Relaxed structures: P-4m2 CdZnTe2(112) [zincblende (110)] on P63/mmc MoTe2(0001)

2 cells of CdZnTe2(112) on 10 of MoTe2(0001), with [1-10] along [1-100]; the film is strained by −0.9% and −2.0% in the plane and +1.4% along its normal. The learned potential PET-MAD placed the film on the substrate, for up to three pairs of terminations. DFT then relaxed up to 6 Å on each side of the interface, with the rest of the substrate held and the rest of the film rigid, and the same atoms of each slab alone.

The interface (20 Cd, 40 Mo, 120 Te and 20 Zn atoms), relaxed in r2SCAN+rVV10:
200
Lattice="0 6.1415 0 -17.7291 0 0 0 0 64" pbc="T T F"
Te -15.961 1.024 7.438
Te -12.415 1.024 7.438
Te -8.87 1.024 7.438
Te -5.324 1.024 7.438
Te -1.778 1.024 7.438
Te -14.188 4.094 7.438
Te -10.642 4.094 7.438
Te -7.097 4.094 7.438
Te -3.551 4.094 7.438
Te -0.005 4.094 7.438
Mo -14.19 2.048 9.228
Mo -10.644 2.048 9.228
Mo -7.099 2.048 9.228
Mo -3.553 2.048 9.228
Mo -0.007 2.048 9.228
Mo -15.963 5.119 9.228
Mo -12.417 5.119 9.228
Mo -8.871 5.119 9.228
Mo -5.326 5.119 9.228
Mo -1.78 5.119 9.228
Te -15.962 1.024 11.021
Te -12.416 1.024 11.021
Te -8.87 1.024 11.021
Te -5.325 1.024 11.021
Te -1.779 1.024 11.021
Te -14.189 4.094 11.021
Te -10.643 4.094 11.021
Te -7.098 4.094 11.021
Te -3.552 4.094 11.021
Te -0.006 4.094 11.021
Te -14.183 2.047 14.499
Te -10.637 2.047 14.499
Te -7.092 2.047 14.499
Te -3.546 2.047 14.499
Te 0 2.047 14.499
Te -15.956 5.118 14.499
Te -12.41 5.118 14.499
Te -8.865 5.118 14.499
Te -5.319 5.118 14.499
Te -1.773 5.118 14.499
Mo -15.956 1.024 16.295
Mo -12.41 1.024 16.295
Mo -8.865 1.024 16.295
Mo -5.319 1.024 16.295
Mo -1.773 1.024 16.295
Mo -14.183 4.094 16.295
Mo -10.637 4.094 16.295
Mo -7.092 4.094 16.295
Mo -3.546 4.094 16.295
Mo 0 4.094 16.295
Te -14.183 2.047 18.09
Te -10.637 2.047 18.09
Te -7.092 2.047 18.09
Te -3.546 2.047 18.09
Te 0 2.047 18.09
Te -15.956 5.118 18.09
Te -12.41 5.118 18.09
Te -8.865 5.118 18.09
Te -5.319 5.118 18.09
Te -1.773 5.118 18.09
Te -15.956 1.024 21.619
Te -12.41 1.024 21.619
Te -8.865 1.024 21.619
Te -5.319 1.024 21.619
Te -1.773 1.024 21.619
Te -14.183 4.094 21.619
Te -10.637 4.094 21.619
Te -7.092 4.094 21.619
Te -3.546 4.094 21.619
Te 0 4.094 21.619
Mo -14.183 2.047 23.414
Mo -10.637 2.047 23.414
Mo -7.092 2.047 23.414
Mo -3.546 2.047 23.414
Mo 0 2.047 23.414
Mo -15.956 5.118 23.414
Mo -12.41 5.118 23.414
Mo -8.865 5.118 23.414
Mo -5.319 5.118 23.414
Mo -1.773 5.118 23.414
Te -15.956 1.024 25.21
Te -12.41 1.024 25.21
Te -8.865 1.024 25.21
Te -5.319 1.024 25.21
Te -1.773 1.024 25.21
Te -14.183 4.094 25.21
Te -10.637 4.094 25.21
Te -7.092 4.094 25.21
Te -3.546 4.094 25.21
Te 0 4.094 25.21
Te -10.637 2.045 28.666
Te -7.089 2.046 28.664
Te -14.181 2.056 28.673
Te -3.539 2.055 28.674
Te 0 2.063 28.677
Te -15.954 5.127 28.688
Te -12.409 5.107 28.678
Te -8.862 5.094 28.674
Te -5.315 5.106 28.678
Te -1.769 5.127 28.687
Mo -8.862 1.004 30.443
Mo -15.955 1.047 30.466
Mo -12.407 1.017 30.456
Mo -5.317 1.021 30.452
Mo -1.769 1.039 30.473
Mo -14.178 4.095 30.48
Mo -10.636 4.086 30.477
Mo -7.089 4.084 30.478
Mo -3.541 4.095 30.478
Mo 0 4.101 30.48
Te -10.623 2.019 32.238
Te -7.101 2.017 32.238
Te -15.956 5.148 32.249
Te -14.165 2.04 32.259
Te -3.56 2.041 32.259
Te -17.726 2.056 32.278
Te -12.41 5.124 32.269
Te -8.864 5.114 32.267
Te -5.31 5.128 32.258
Te -1.769 5.139 32.266
Te -15.411 3.555 35.642
Te -6.507 3.581 35.654
Te -11.228 3.339 35.806
Te -2.324 3.333 35.801
Cd -8.914 4.744 36.295
Cd -0.043 4.744 36.379
Zn -13.281 4.729 36.486
Zn -4.371 4.734 36.499
Cd -6.698 2.158 38.041
Te -13.238 0.56 38.137
Te -4.375 0.57 38.142
Zn -11.088 2.111 38.113
Zn -2.232 2.118 38.12
Cd -15.543 2.159 38.051
Te -8.975 0.537 38.273
Te -0.107 0.562 38.309
Te -11.047 3.601 40.319
Te -2.188 3.609 40.324
Zn -8.912 5.153 40.446
Te -15.665 3.572 40.503
Te -6.804 3.567 40.498
Zn -0.048 5.15 40.456
Cd -13.368 5.154 40.467
Cd -4.514 5.156 40.466
Te -8.866 0.54 42.599
Te -0.002 0.54 42.599
Zn -15.601 2.088 42.7
Cd -11.173 2.115 42.695
Zn -6.736 2.088 42.7
Cd -2.309 2.115 42.695
Te -13.473 0.536 42.798
Te -4.609 0.536 42.798
Te -15.555 3.611 44.866
Te -6.691 3.611 44.866
Zn -13.425 5.159 44.967
Cd -8.998 5.186 44.962
Zn -4.56 5.159 44.967
Cd -0.133 5.186 44.962
Te -11.297 3.607 45.066
Te -2.433 3.607 45.066
Te -13.379 0.54 47.133
Te -4.515 0.54 47.133
Cd -15.686 2.115 47.23
Zn -11.249 2.088 47.234
Cd -6.822 2.115 47.23
Zn -2.384 2.088 47.234
Te -9.121 0.536 47.333
Te -0.257 0.536 47.333
Te -11.203 3.611 49.401
Te -2.339 3.611 49.401
Cd -13.51 5.186 49.497
Zn -9.073 5.159 49.502
Cd -4.646 5.186 49.497
Zn -0.208 5.159 49.502
Te -15.81 3.607 49.6
Te -6.946 3.607 49.6
Te -9.027 0.54 51.668
Te -0.163 0.54 51.668
Zn -15.762 2.088 51.769
Cd -11.335 2.115 51.764
Zn -6.897 2.088 51.769
Cd -2.47 2.115 51.764
Te -13.634 0.534 51.89
Te -4.769 0.534 51.89
Te -15.734 3.663 53.885
Te -6.869 3.663 53.885
Te -11.454 3.639 54.095
Te -2.589 3.639 54.095
Zn -13.593 5.192 54.105
Zn -4.728 5.192 54.105
Cd -9.165 5.278 54.138
Cd -0.301 5.278 54.138
Zn -11.43 1.642 55.73
Zn -2.565 1.642 55.73
Cd -15.805 1.649 55.759
Cd -6.94 1.649 55.759
Te -13.504 0.279 56.425
Te -4.639 0.279 56.425
Te -9.295 0.491 56.599
Te -0.43 0.491 56.599

The strained slab of P-4m2 CdZnTe2(112) [zincblende (110)] alone (20 Cd, 40 Te and 20 Zn atoms), relaxed in r2SCAN+rVV10:
80
Lattice="0 6.1415 0 -17.7291 0 0 0 0 34.56" pbc="T T F"
Te -15.399 3.547 6.779
Te -6.535 3.55 6.775
Te -11.198 3.316 6.974
Te -2.333 3.316 6.974
Cd -8.896 4.683 7.638
Cd -0.032 4.683 7.639
Zn -13.27 4.686 7.673
Zn -4.407 4.687 7.673
Cd -6.671 2.149 9.201
Cd -15.534 2.15 9.206
Te -13.242 0.534 9.321
Te -4.379 0.535 9.321
Zn -11.102 2.089 9.291
Zn -2.239 2.087 9.29
Te -8.968 0.554 9.514
Te -0.104 0.555 9.514
Te -11.06 3.594 11.499
Te -2.196 3.595 11.497
Te -15.673 3.56 11.68
Te -6.81 3.557 11.679
Cd -13.379 5.148 11.666
Zn -8.919 5.137 11.657
Cd -4.515 5.147 11.667
Zn -0.055 5.138 11.657
Te -8.889 0.54 13.785
Te -0.024 0.54 13.785
Zn -15.623 2.088 13.886
Cd -11.196 2.115 13.881
Zn -6.758 2.088 13.886
Cd -2.331 2.115 13.881
Te -13.495 0.536 13.985
Te -4.631 0.536 13.985
Te -15.577 3.611 16.052
Te -6.713 3.611 16.052
Cd -9.02 5.186 16.149
Cd -0.155 5.186 16.149
Zn -13.447 5.159 16.153
Zn -4.582 5.159 16.153
Te -11.32 3.607 16.252
Te -2.455 3.607 16.252
Te -13.402 0.54 18.32
Te -4.537 0.54 18.32
Cd -15.709 2.115 18.416
Zn -11.271 2.088 18.421
Cd -6.844 2.115 18.416
Zn -2.407 2.088 18.421
Te -9.144 0.536 18.519
Te -0.279 0.536 18.519
Te -11.226 3.611 20.587
Te -2.361 3.611 20.587
Cd -13.533 5.186 20.683
Zn -9.095 5.159 20.688
Cd -4.668 5.186 20.683
Zn -0.231 5.159 20.688
Te -15.832 3.607 20.787
Te -6.968 3.607 20.787
Te -9.05 0.54 22.854
Te -0.185 0.54 22.854
Zn -15.784 2.088 22.955
Cd -11.357 2.115 22.951
Zn -6.919 2.088 22.955
Cd -2.492 2.115 22.951
Te -13.656 0.534 23.076
Te -4.792 0.534 23.076
Te -15.756 3.663 25.072
Te -6.892 3.663 25.072
Te -11.476 3.639 25.281
Te -2.611 3.639 25.281
Zn -13.615 5.192 25.291
Zn -4.75 5.192 25.291
Cd -9.187 5.277 25.325
Cd -0.323 5.277 25.325
Cd -15.827 1.649 26.946
Zn -11.452 1.642 26.917
Cd -6.962 1.649 26.946
Zn -2.587 1.642 26.917
Te -13.526 0.279 27.611
Te -4.662 0.279 27.611
Te -9.317 0.491 27.785
Te -0.453 0.491 27.785
